Relaxed structures: amorphous SiO2/HfO2 with an oxide layer of 75% Ta and 25% Po

Each slab has the added oxide between SiO2 below and HfO2 above. Learned potentials melted, quenched and relaxed it. DFT then relaxed only its middle, for up to 12 steps.

A slab (Hf24O115Po2Si24Ta6), relaxed in r2SCAN:
171
Lattice="10.5 0 0 0 10.5 0 0 0 30" pbc="T T F"
O 5.556 5.339 5.416
O 2.915 6.08 5.443
O 4.749 7.971 5.537
O 3.831 10.454 5.456
O 6.627 9.704 5.56
O 1.243 9.675 5.691
Si 4.431 6.442 5.922
O 7.293 3.114 5.969
O 9.223 9.119 5.959
Si 5.069 9.499 5.996
O 1.045 4.351 6.077
O 0.517 7.113 6.075
Si 2.395 0.167 6.254
O 1.891 1.73 6.309
Si 1.555 5.878 6.333
O 9.864 2.401 6.38
Si 6.113 4.17 6.415
Si 0.204 8.68 6.467
Si 7.862 9.688 6.637
Si 0.844 2.901 6.813
Si 8.362 2.306 6.946
O 4.822 3.277 6.887
O 8.015 0.734 7.125
O 4.457 6.346 7.536
O 5.171 9.845 7.595
O 2.683 10.059 7.741
O 6.718 4.893 7.754
O 1.917 5.953 7.914
O 7.599 8.615 7.852
O 0.293 8.938 8.074
O 8.348 3.036 8.417
O 0.941 3.118 8.427
Si 4.509 2.993 8.467
Si 3.371 5.82 8.599
Si 4.021 10.445 8.576
O 3.85 1.557 8.666
Si 7.117 3.914 8.997
O 3.652 4.265 9.016
O 5.884 2.926 9.314
Si 7.596 8.421 9.427
Si 0.033 8.835 9.673
O 6.677 7.202 9.93
O 9.102 8.155 9.912
Si 0.988 3.405 10.036
O 3.256 6.595 9.987
O 7.11 9.824 10.039
O 3.89 9.863 10.067
O 7.507 4.746 10.306
O 1.08 5.016 10.404
O 1.031 7.811 10.431
O 0.005 10.348 10.355
O 10.16 2.589 10.575
Si 1.832 6.447 10.801
O 2.123 2.612 10.956
Si 6.987 6.081 11.07
Si 9.944 1.12 11.226
Si 7.145 10.439 11.526
O 5.632 0.525 11.648
O 8.373 0.994 11.598
Si 4.366 9.98 11.601
O 5.675 5.827 11.958
O 8.227 6.62 11.966
O 4.634 8.51 12.155
O 2.352 6.531 12.325
O 7.362 9.299 12.65
O 3.297 0.122 12.713
O 0.269 1.159 12.689
Ta 2.03 2.409 12.876
Hf 4.242 6.758 12.976
O 1.546 4.004 13.273
Si 8.813 6.484 13.44
O 10.359 7.022 13.584
O 3.833 2.276 13.733
O 8.855 4.896 13.735
Si 4.119 0.654 14.087
O 5.548 10.458 14.208
O 4.396 5.166 14.348
O 7.982 7.335 14.531
Ta 6.831 8.961 14.491
O 0.925 9.567 14.542
O 6.58 3.402 14.552
Ta 10.212 0.632 14.731
O 2.951 7.429 14.687
O 5.42 7.609 14.686
O 8.717 10.064 14.698
O 1.404 1.791 14.802
Ta 1.116 7.762 14.755
O 9.102 2.214 14.9
Si 5.264 4.107 15.174
O 3.423 0.493 15.545
Po 8.34 3.93 15.454
O 4.237 3.238 16.071
Ta 2.685 2.199 16.225
O 6.918 9.511 16.28
O 5.899 5.081 16.402
Po 4.326 6.648 16.353
O 0.795 7.433 16.532
O 10.334 0.456 16.698
O 1.472 3.593 16.716
O 7.336 3.078 17.242
Hf 8.436 10.159 17.331
O 5.068 8.062 17.569
O 2.566 1.51 17.984
O 2.222 5.759 18.388
O 5.088 2.447 18.529
Ta 6.259 3.932 18.451
O 10.133 5.636 18.545
O 9.982 9.155 18.459
Hf 0.96 4.06 18.55
O 4.88 5.53 18.611
O 7.4 5.729 18.564
O 2.099 9.136 18.569
Hf 0.915 0.337 18.671
O 10.479 2.22 18.727
Hf 1.01 7.362 18.672
O 7.489 8.888 18.692
O 8.134 0.831 18.871
Hf 6.262 7.323 19.014
O 2.475 3.693 19.838
O 7.647 3.659 19.848
Hf 3.814 2.048 19.975
Hf 9.023 2.139 20.084
Hf 3.504 5.525 20.063
Hf 8.782 5.537 20.057
O 2.237 0.524 20.247
Hf 8.845 8.96 20.175
O 2.442 7.328 20.264
O 10.276 7.457 20.418
Hf 3.188 9.244 20.355
O 4.726 0.237 20.48
O 10.068 0.284 20.52
O 10.128 3.933 20.515
O 7.809 7.263 20.546
O 4.925 7.484 20.485
O 4.89 3.88 20.561
O 1.455 2.105 22.116
O 6.705 2.105 22.114
O 1.456 5.605 22.118
O 6.706 5.606 22.115
O 1.459 9.1 22.12
O 6.707 9.103 22.116
O 4.179 2.113 22.309
O 9.428 2.104 22.308
O 4.177 5.615 22.311
O 9.429 5.608 22.312
O 4.179 9.11 22.311
O 9.43 9.104 22.311
Hf 0.044 0.355 22.598
Hf 5.294 0.361 22.597
Hf 0.044 3.856 22.598
Hf 5.293 3.864 22.597
Hf 0.048 7.356 22.603
Hf 5.296 7.362 22.6
Hf 2.708 2.111 23.7
Hf 7.956 2.104 23.698
Hf 2.708 5.612 23.703
Hf 7.959 5.605 23.701
Hf 2.711 9.109 23.704
Hf 7.96 9.104 23.701
O 1.413 0.361 24.073
O 3.854 0.362 24.122
O 6.661 0.359 24.072
O 9.104 0.355 24.122
O 1.412 3.861 24.073
O 3.855 3.863 24.124
O 6.662 3.859 24.072
O 9.104 3.853 24.121
O 1.417 7.356 24.079
O 3.86 7.363 24.13
O 6.667 7.357 24.074
O 9.108 7.357 24.128

A slab (Hf24O115Po2Si24Ta6), relaxed in r2SCAN:
171
Lattice="10.5 0 0 0 10.5 0 0 0 30" pbc="T T F"
O 7.792 6.409 5.443
O 9.318 0.576 5.556
O 4.4 3.028 5.633
O 6.5 4.325 5.596
O 5.131 6.697 5.551
O 0.735 9.336 5.58
O 9.634 3.344 5.726
O 1.735 3.892 5.818
O 2.828 7.731 5.84
O 7.236 1.981 5.881
O 10.344 5.91 5.934
Si 6.416 5.857 6.017
Si 8.843 1.992 6.216
Si 5.953 2.95 6.197
O 9.013 8.357 6.196
Si 0.259 4.372 6.337
Si 9.833 9.723 6.293
Si 9.035 6.769 6.398
Si 2.049 9.017 6.438
Si 3.193 3.701 6.546
O 2.794 10.474 6.545
Si 3.943 6.858 6.653
O 3.531 5.275 7.027
O 6.294 5.914 7.647
O 3.059 2.506 7.668
O 9.304 1.963 7.785
O 5.747 2.725 7.787
Si 2.815 0.906 7.898
O 4.352 7.884 7.889
O 1.593 8.544 7.92
O 9.842 10.011 7.893
O 0.318 4.396 7.964
O 8.743 6.346 7.971
Si 10.226 0.905 8.619
O 1.346 0.961 8.589
Si 7.461 5.685 8.749
O 3.918 0.04 8.783
O 7.516 4.09 9.066
Si 4.21 8.924 9.149
Si 6.171 3.189 9.251
Si 0.868 4.877 9.402
O 1.095 6.479 9.498
Si 1.43 8.075 9.485
O 2.286 4.147 9.752
O 4.955 4.094 9.773
O 5.646 8.904 9.937
O 7.088 6.546 10.017
O 9.845 1.469 10.123
O 2.944 8.414 10.05
O 6.295 1.921 10.291
O 0.28 8.893 10.297
O 10.25 4.255 10.38
Si 3.61 4.068 10.646
Si 6.74 7.947 10.736
O 8.152 8.706 10.953
Si 10.005 2.8 11.082
O 3.649 2.619 11.53
O 3.746 5.312 11.611
Si 9.692 8.749 11.567
Po 5.236 1.379 11.93
O 8.638 3.08 11.926
O 0.827 2.573 11.98
O 5.941 7.491 12.049
O 10.142 7.325 12.225
O 6.958 5.085 12.738
O 9.724 9.898 12.68
O 2.213 6.88 12.933
O 6.367 2.495 13.103
Si 7.642 3.665 13.052
Si 3.279 5.689 13.126
Si 6.201 6.449 13.281
Ta 1.913 2.363 13.543
Si 0.673 7.076 13.475
O 2.548 4.376 13.722
O 1.521 0.592 13.827
O 4.704 6.066 13.846
O 0.221 5.703 14.198
O 6.611 10.405 14.166
O 7.146 7.275 14.262
O 3.744 2.135 14.363
O 8.1 3.348 14.532
O 0.69 8.301 14.478
Hf 10.422 10.093 14.622
O 0.758 2.938 14.826
Hf 7.307 1.601 15.169
Ta 6.896 8.918 15.34
O 9.031 0.869 15.465
Ta 1.14 4.742 15.564
O 2.573 6.065 15.805
O 5.252 8.041 15.803
O 8.764 8.789 15.762
Ta 3.951 2.356 16.299
O 5.845 2.391 16.297
O 3.232 0.713 16.646
O 2.577 3.626 16.633
O 0.782 10.201 16.553
O 10.245 4.686 16.714
O 5.504 5.292 16.673
Ta 4.171 6.697 16.713
O 6.652 10.08 16.9
O 2.865 8.236 17.192
Ta 2.289 9.864 17.714
Po 9.399 9.5 17.842
O 3.67 5.597 18.31
O 7.893 5.563 18.301
O 4.927 7.615 18.346
O 0.372 8.222 18.322
O 4.303 2.843 18.378
O 7.81 3.031 18.419
Hf 6.231 4.419 18.354
O 0.698 2.909 18.624
O 7.774 8.342 18.559
Hf 9.606 4.39 18.683
Hf 5.891 9.319 18.724
O 0.927 5.473 18.768
O 4.048 10.353 18.877
Hf 2.437 4.112 18.965
O 1.457 0.003 19.29
O 9.297 0.56 19.518
O 6.297 0.458 19.852
Hf 4.458 1.564 19.995
Hf 7.782 1.82 20.043
O 5.988 5.592 19.961
Hf 7.789 6.855 20.005
Hf 0.66 7.045 20.028
Hf 0.579 1.569 20.057
Hf 4.147 6.662 20.083
O 9.471 5.676 20.236
O 2.569 2.472 20.404
O 2.519 7.938 20.426
O 5.986 2.9 20.453
O 9.482 2.958 20.527
O 6.017 8.181 20.516
O 2.799 5.196 20.57
O 9.484 8.137 20.568
O 0.777 1.698 22.163
O 4.274 1.699 22.163
O 7.775 1.7 22.165
O 0.777 6.949 22.155
O 4.277 6.95 22.155
O 7.778 6.95 22.157
O 7.78 9.479 22.349
O 0.777 4.225 22.353
O 4.274 4.225 22.35
O 7.775 4.226 22.352
O 0.776 9.477 22.352
O 4.282 9.478 22.352
Hf 2.525 3.108 22.645
Hf 6.024 3.111 22.642
Hf 9.525 3.11 22.644
Hf 2.529 8.362 22.635
Hf 6.03 8.362 22.636
Hf 9.527 8.361 22.638
Hf 0.777 0.445 23.746
Hf 4.279 0.445 23.746
Hf 7.779 0.446 23.746
Hf 0.778 5.697 23.74
Hf 4.276 5.698 23.738
Hf 7.777 5.698 23.74
O 2.525 1.738 24.121
O 6.022 1.742 24.119
O 9.529 1.74 24.119
O 2.525 6.99 24.108
O 6.027 6.993 24.11
O 9.53 6.991 24.112
O 2.527 4.548 24.17
O 6.024 4.552 24.164
O 9.526 4.55 24.167
O 2.53 9.796 24.166
O 6.032 9.799 24.168
O 9.525 9.797 24.171

A slab (Hf24O115Po2Si24Ta6), relaxed in r2SCAN:
171
Lattice="10.5 0 0 0 10.5 0 0 0 30" pbc="T T F"
O 3.676 7.601 5.362
O 3.082 10.198 5.496
O 5.307 5.463 5.577
O 2.122 2.226 5.659
O 2.661 4.949 5.653
O 0.123 4.007 5.854
O 5.762 9.239 5.869
Si 3.829 6.07 5.959
Si 4.127 9.036 6.041
O 0.396 0.261 6.087
O 7.866 4.524 6.111
O 7.292 7.121 6.102
Si 1.979 0.696 6.235
O 8.884 2.026 6.212
Si 1.704 3.715 6.215
O 8.358 9.813 6.166
Si 9.169 3.607 6.536
Si 6.698 5.622 6.458
Si 7.172 8.71 6.535
Si 9.377 0.523 6.664
O 3.804 6.419 7.542
O 4.008 9.13 7.658
O 2.336 0.606 7.829
O 1.901 3.538 7.818
O 6.119 5.39 8.01
O 9.402 3.874 8.121
O 7.287 8.563 8.169
O 9.405 0.626 8.291
O 8.967 6.445 8.405
Si 4.685 5.792 8.733
Si 3.455 10.267 8.653
Si 9.754 5.168 9.026
O 0.86 5.498 9.078
Si 8.414 7.812 9.079
O 4.608 0.813 9.176
Si 2.006 4.371 9.178
O 9.703 8.755 9.265
O 3.594 4.718 9.373
Si 9.59 10.32 9.661
O 2.919 9.383 9.908
O 5.064 6.742 9.97
O 0.452 0.212 10.418
O 1.399 3.541 10.427
O 7.767 7.527 10.513
O 9.395 5.012 10.599
O 8.364 0.03 10.722
Si 4.437 1.196 10.774
O 2.848 1.501 10.79
O 5.098 2.524 11.452
Si 3.308 9.273 11.483
Si 1.952 2.58 11.559
Si 4.774 6.654 11.561
O 4.583 10.314 11.653
O 3.616 7.735 11.885
Si 0.738 0.147 12.014
O 4.541 5.128 11.978
Si 7.598 7.447 12.099
Si 9.474 5.012 12.233
O 0.891 1.732 12.43
O 6.051 7.1 12.436
O 2.03 9.755 12.363
Si 8.4 10.335 12.356
Si 4.43 3.617 12.519
O 2.829 3.362 12.64
O 8.914 3.533 12.595
O 8.485 6.247 12.692
O 7.715 8.923 12.772
O 9.946 10.133 12.788
O 7.752 1.147 13.037
O 0.378 5.243 13.035
Si 8.414 2.489 13.733
O 4.913 3.424 14.005
O 0.016 7.748 14.28
O 7.359 3.309 14.611
O 4.069 9.101 14.632
O 9.599 1.903 14.658
Ta 0.664 6.239 14.794
O 2.157 0.947 15.142
Po 0.947 2.662 15.078
O 2.554 6.636 15.112
Po 5.719 7.813 15.24
O 9.68 4.881 15.371
O 5.071 5.521 15.492
Ta 5.827 3.685 15.687
Ta 2.875 9.872 15.855
O 5.544 1.791 15.964
O 1.927 4.473 16.061
O 6.62 9.454 16.052
O 7.575 6.777 16.178
Ta 3.348 5.59 16.551
O 1.483 8.962 16.673
O 0.124 6.609 16.804
O 4.465 7.578 16.821
Ta 8.752 5.554 16.857
O 0.461 2.363 16.958
O 7.321 4.144 17.042
Ta 6.141 0.458 17.117
O 4.336 3.874 17.144
O 4.042 10.272 17.232
O 7.745 1.243 17.636
O 2.766 6.548 18.197
Hf 0.575 7.994 18.242
O 9.403 4.261 18.555
O 8.93 6.688 18.565
O 5.439 1.515 18.655
O 6.054 9.496 18.734
Hf 0.698 3.001 18.774
O 2.382 4.165 18.885
O 5.996 6.901 18.865
Hf 4.197 8.093 18.854
O 9.448 9.2 18.853
Hf 7.733 2.896 18.954
O 2.155 1.621 19.141
O 2.306 8.941 19.115
Hf 4.053 2.944 19.224
Hf 7.608 8.086 19.244
O 5.929 3.912 19.26
O 9.762 1.888 19.561
O 0.66 6.757 19.966
Hf 2.494 0.066 20.342
Hf 9.282 0.16 20.337
Hf 9.398 5.536 20.318
Hf 2.355 5.617 20.276
Hf 5.799 0.366 20.368
O 7.492 1.449 20.398
Hf 5.897 5.561 20.387
O 4.067 6.743 20.419
O 4.123 1.485 20.72
O 4.247 9.412 20.7
O 7.845 4.203 20.751
O 0.589 4.268 20.765
O 4.055 4.262 20.834
O 7.693 6.758 20.751
O 7.606 9.443 20.812
O 0.619 9.955 20.869
O 2.391 0.163 22.466
O 5.891 0.166 22.461
O 9.382 0.165 22.463
O 2.393 5.415 22.471
O 5.896 5.417 22.473
O 9.385 5.416 22.475
O 2.396 2.886 22.66
O 5.892 2.889 22.665
O 9.391 2.889 22.663
O 2.394 8.136 22.662
O 5.897 8.135 22.666
O 9.393 8.135 22.662
Hf 4.146 9.249 22.946
Hf 0.643 9.25 22.948
Hf 7.644 9.251 22.947
Hf 0.644 4.002 22.952
Hf 4.144 4.002 22.953
Hf 7.642 4.005 22.956
Hf 2.393 1.413 24.05
Hf 5.892 1.411 24.049
Hf 9.39 1.415 24.049
Hf 2.395 6.665 24.054
Hf 5.896 6.664 24.059
Hf 9.393 6.666 24.058
O 0.636 0.118 24.419
O 4.146 0.115 24.419
O 7.639 0.118 24.421
O 0.645 5.368 24.426
O 4.144 5.368 24.428
O 7.641 5.368 24.437
O 0.644 2.558 24.472
O 4.141 2.558 24.479
O 7.642 2.56 24.479
O 0.644 7.811 24.477
O 4.145 7.81 24.477
O 7.647 7.813 24.481

A slab (Hf24O115Po2Si24Ta6), relaxed in r2SCAN:
171
Lattice="10.5 0 0 0 10.5 0 0 0 30" pbc="T T F"
O 2.317 4.683 5.347
O 4.77 3.497 5.54
O 10.159 4.002 5.509
O 4.715 6.122 5.617
O 7.372 3.883 5.899
Si 3.841 4.795 5.939
O 1.594 2.268 6.12
Si 1.159 3.825 6.135
O 6.919 7.622 6.151
O 6.469 1.469 6.372
Si 6.066 3.047 6.423
O 2.811 0.039 6.493
Si 8.874 3.632 6.461
O 8.157 9.908 6.494
Si 5.41 7.195 6.627
O 4.389 8.449 6.695
O 8.982 2.022 6.754
O 9.612 7.793 6.907
Si 7.846 0.887 7.05
Si 8.081 8.376 7.035
Si 2.26 1.358 7.269
Si 3.17 9.232 7.386
O 3.602 4.779 7.538
O 1.856 8.238 7.553
O 1.033 4.197 7.722
O 8.996 4.578 7.783
O 5.712 3.369 7.995
Si 0.318 7.854 8.028
O 3.384 2.216 8.081
O 5.585 6.609 8.142
O 1.217 0.791 8.372
Si 4.162 3.597 8.48
O 7.768 0.681 8.635
Si 10.361 4.846 8.636
O 7.567 8.204 8.594
O 0.245 6.421 8.802
O 3.718 9.927 8.762
O 10.392 9.069 9.005
Si 6.378 7.433 9.307
Si 0.74 10.315 9.594
O 5.601 0.883 9.96
O 3.992 3.923 10.025
Si 4.748 9.996 9.999
Si 7.233 1.226 10.081
O 10.144 4.088 10.056
O 5.525 8.578 10.062
O 7.772 2.778 10.196
O 7.013 6.431 10.364
O 1.81 9.379 10.39
O 0.104 0.79 10.705
Si 8.984 3.488 11.049
O 7.592 0.534 11.479
Si 4.396 4.502 11.461
O 4.001 10.013 11.463
O 3.852 6.026 11.615
O 5.983 4.465 11.695
Si 7.08 5.653 11.754
Si 2.464 9.502 11.841
O 8.457 4.813 11.894
O 9.485 2.475 12.203
Si 0.358 1.257 12.274
O 1.397 2.585 12.445
O 1.811 0.221 12.639
O 3.874 3.53 12.634
O 2.488 8.063 12.599
Si 3.174 6.639 12.979
O 6.788 6.581 13.028
O 7.42 9.101 13.142
O 9.987 0.425 13.389
Hf 8.062 0.501 13.443
Po 4.574 1.289 13.371
O 2.147 5.465 13.474
O 6.468 2.043 13.835
Ta 2.161 3.538 13.821
Ta 6.017 8.23 13.91
O 4.369 6.934 14.066
O 4.922 9.835 14.096
O 3.345 2.216 14.701
Po 7.495 3.903 14.746
O 0.725 3.229 14.944
O 8.591 2.319 15.41
O 7.542 10.401 15.409
O 9.735 8.972 15.508
O 6.639 7.937 15.627
O 5.894 4.44 15.795
O 2.382 9.721 15.916
O 2.856 5.273 16.121
O 8.67 4.707 16.317
Hf 4.652 5.952 16.4
O 0.302 0.855 16.495
Ta 10.194 2.542 16.505
Ta 8.04 9.045 16.558
Ta 0.702 9.146 16.605
O 1.088 7.204 16.686
O 4.299 7.85 16.679
O 4.915 0.457 16.982
O 0.647 4.363 17.101
Si 1.599 5.703 17.074
O 8.464 7.235 17.076
Ta 3.783 9.521 17.238
Si 8.567 5.761 17.556
O 10.132 9.348 18.126
O 4.642 5.531 18.296
O 7.431 9.71 18.265
O 9.621 2.635 18.358
O 7.303 5.414 18.545
O 2.265 9.362 18.562
O 4.533 2.513 18.745
O 1.942 5.699 18.679
O 9.697 5.733 18.731
Hf 5.645 0.814 18.923
O 7.053 2.39 18.911
O 1.723 2.493 18.921
O 4.842 9.362 18.918
Hf 0.523 4.051 19.225
Hf 5.761 4.063 19.198
Hf 0.45 9.372 19.993
Hf 8.511 2.148 20.232
O 9.421 0.288 20.299
Hf 3.098 2.401 20.275
Hf 3.183 5.912 20.331
O 9.464 7.976 20.342
Hf 7.888 9.229 20.283
Hf 8.355 5.874 20.395
Hf 3.423 9.264 20.42
O 4.245 0.702 20.458
O 9.484 3.953 20.587
O 4.27 4.201 20.571
O 4.251 7.472 20.614
O 6.913 0.541 20.725
O 1.695 7.853 20.743
O 1.692 0.31 20.799
O 1.745 4.213 20.841
O 6.956 4.291 20.809
O 7.03 7.47 20.761
O 2.89 2.343 22.436
O 8.141 2.34 22.44
O 8.138 5.84 22.438
O 2.886 5.851 22.434
O 2.892 9.342 22.432
O 8.143 9.335 22.44
O 0.365 2.344 22.628
O 5.617 2.342 22.634
O 0.361 5.844 22.628
O 5.613 5.842 22.631
O 0.366 9.342 22.627
O 5.618 9.341 22.633
Hf 1.483 0.593 22.917
Hf 6.733 0.591 22.926
Hf 1.479 4.095 22.919
Hf 6.73 4.093 22.924
Hf 1.482 7.593 22.916
Hf 6.731 7.591 22.924
Hf 4.146 2.341 24.02
Hf 9.397 2.34 24.021
Hf 4.142 5.843 24.019
Hf 9.395 5.841 24.02
Hf 4.145 9.34 24.018
Hf 9.4 9.339 24.02
O 0.046 0.59 24.441
O 2.854 0.594 24.389
O 5.294 0.591 24.446
O 8.106 0.593 24.395
O 0.044 4.092 24.443
O 2.85 4.097 24.39
O 5.291 4.092 24.446
O 8.104 4.093 24.394
O 0.046 7.592 24.443
O 2.853 7.598 24.39
O 5.293 7.59 24.446
O 8.104 7.591 24.396

A slab (Hf24O115Po2Si24Ta6), relaxed in r2SCAN:
171
Lattice="10.5 0 0 0 10.5 0 0 0 30" pbc="T T F"
O 1.498 8.148 5.342
O 9.318 9.075 5.443
O 4.139 8.991 5.471
O 6.758 9.815 5.711
O 3.448 6.298 5.761
Si 2.994 7.885 5.944
Si 0.307 8.926 6.133
O 0.81 10.486 6.236
Si 5.265 9.789 6.397
Si 8.231 9.89 6.37
O 5.073 0.924 6.572
O 8.931 0.849 6.761
O 4.364 3.748 6.802
O 0.397 2.699 7.014
Si 3.603 5.219 7.022
Si 0.012 1.104 7.124
Si 4.455 2.186 7.409
O 2.082 4.79 7.453
O 2.952 1.601 7.607
O 2.825 8.132 7.552
O 10.45 8.149 7.551
O 5.263 8.869 7.775
O 8.076 9.159 7.803
Si 1.056 3.74 8.122
O 4.382 6.175 8.13
O 8.307 6.559 8.222
Si 4.171 7.804 8.411
Si 9.045 8.014 8.38
O 0.596 0.721 8.622
O 5.297 2.321 8.808
Si 2.056 1.378 8.94
O 6.665 4.502 8.923
O 10.365 4.466 8.929
O 1.78 2.931 9.329
Si 7.538 5.77 9.419
Si 6.28 3.171 9.761
O 3.878 8.128 9.94
O 9.352 8.257 9.929
O 7.645 2.374 10.117
O 2.679 0.746 10.281
O 6.552 6.752 10.252
Si 10.17 4.842 10.482
O 8.649 5.394 10.545
O 0.838 5.903 10.78
O 5.414 3.641 11.042
Po 9.114 1.707 11.442
Si 9.364 8.492 11.514
O 10.223 3.675 11.606
Si 3.817 8.181 11.557
Si 3.091 0.662 11.865
Si 6.586 7.057 11.852
O 9.291 10.059 11.858
O 2.76 7.094 12.105
O 5.315 8.003 12.094
O 3.366 9.617 12.099
O 4.363 1.588 12.217
Si 1.204 6.673 12.165
O 7.993 7.848 12.182
O 0.22 7.961 12.175
Si 4.87 3.116 12.469
O 7.536 1.311 12.607
O 6.342 5.835 12.843
O 1.904 1.055 12.91
O 3.614 3.981 13.052
O 0.83 5.726 13.399
O 8.343 4.444 13.489
O 10.099 2.053 13.593
O 6.005 3.33 13.584
Hf 10.184 4.205 13.936
Si 6.823 4.702 13.922
Po 7.798 10.172 13.857
O 5.718 9.805 14.008
Si 1.089 1.689 14.142
O 1.627 3.242 14.464
Si 3.141 3.955 14.609
O 9.963 9.418 14.754
O 3.143 8.384 14.997
O 7.767 1.052 15.267
O 6.597 5.173 15.427
O 3.248 5.365 15.35
O 3.939 2.868 15.482
O 1.02 0.985 15.589
Ta 4.79 9.34 15.55
O 9.878 4.453 15.85
O 3.789 0.386 16.095
O 1.052 6.393 16.298
Ta 2.798 7.026 16.272
O 8.598 7.031 16.267
O 5.06 7.489 16.283
Ta 0.106 9.958 16.335
Si 4.066 1.839 16.722
O 6.186 9.811 16.67
O 1.467 8.792 16.854
Hf 6.703 6.476 16.973
Ta 9.844 5.916 17.057
O 8.838 9.907 17.122
Ta 7.38 0.848 17.156
O 5.605 1.989 17.329
O 8.467 2.292 17.466
O 3.175 2.378 17.983
O 3.06 7.138 18.141
O 8.399 5.209 18.167
O 5.887 5.376 18.425
O 10.288 7.376 18.606
O 7.161 7.654 18.631
O 0.356 4.754 18.732
O 3.34 9.859 18.771
O 0.176 9.997 18.76
O 0.266 2.274 18.874
O 7.343 0.089 18.969
Hf 5.181 3.54 18.971
O 3.367 4.601 18.982
Hf 1.801 8.669 18.991
Hf 8.997 3.387 19.113
Hf 8.736 8.807 19.149
Ta 1.831 3.384 19.298
O 7.029 3.031 19.519
O 4.933 1.975 20.221
Hf 6.838 6.248 20.23
Hf 3.663 0.41 20.389
Hf 0.121 0.764 20.383
Hf 3.597 6.12 20.372
Hf 10.425 6.111 20.383
O 1.795 7.146 20.434
O 2.067 1.923 20.484
O 5.181 7.241 20.514
Hf 6.885 1.192 20.551
O 8.914 1.868 20.57
O 8.7 7.217 20.577
O 1.712 4.541 20.849
O 8.989 4.643 20.799
O 5.283 4.68 20.795
O 9.052 9.83 20.84
O 1.785 9.855 20.837
O 5.423 10.11 20.919
O 0.094 0.568 22.495
O 3.579 0.561 22.49
O 7.099 0.563 22.495
O 0.095 5.817 22.49
O 3.595 5.813 22.493
O 7.077 5.816 22.495
O 0.089 3.294 22.693
O 3.588 3.284 22.676
O 7.083 3.29 22.683
O 0.094 8.54 22.682
O 3.592 8.537 22.684
O 7.095 8.54 22.692
Hf 1.842 4.408 22.974
Hf 5.334 4.41 22.978
Hf 8.836 4.405 22.975
Hf 1.843 9.658 22.976
Hf 5.342 9.652 22.974
Hf 8.845 9.659 22.981
Hf 0.09 1.822 24.079
Hf 3.586 1.821 24.071
Hf 7.086 1.824 24.073
Hf 0.094 7.074 24.073
Hf 3.591 7.07 24.077
Hf 7.09 7.069 24.079
O 5.336 0.53 24.437
O 1.843 5.78 24.445
O 8.839 5.78 24.441
O 1.838 0.53 24.451
O 8.844 0.531 24.453
O 1.843 2.972 24.502
O 5.333 2.97 24.502
O 8.832 2.971 24.501
O 5.336 5.778 24.456
O 1.841 8.222 24.503
O 5.34 8.22 24.504
O 8.846 8.22 24.505
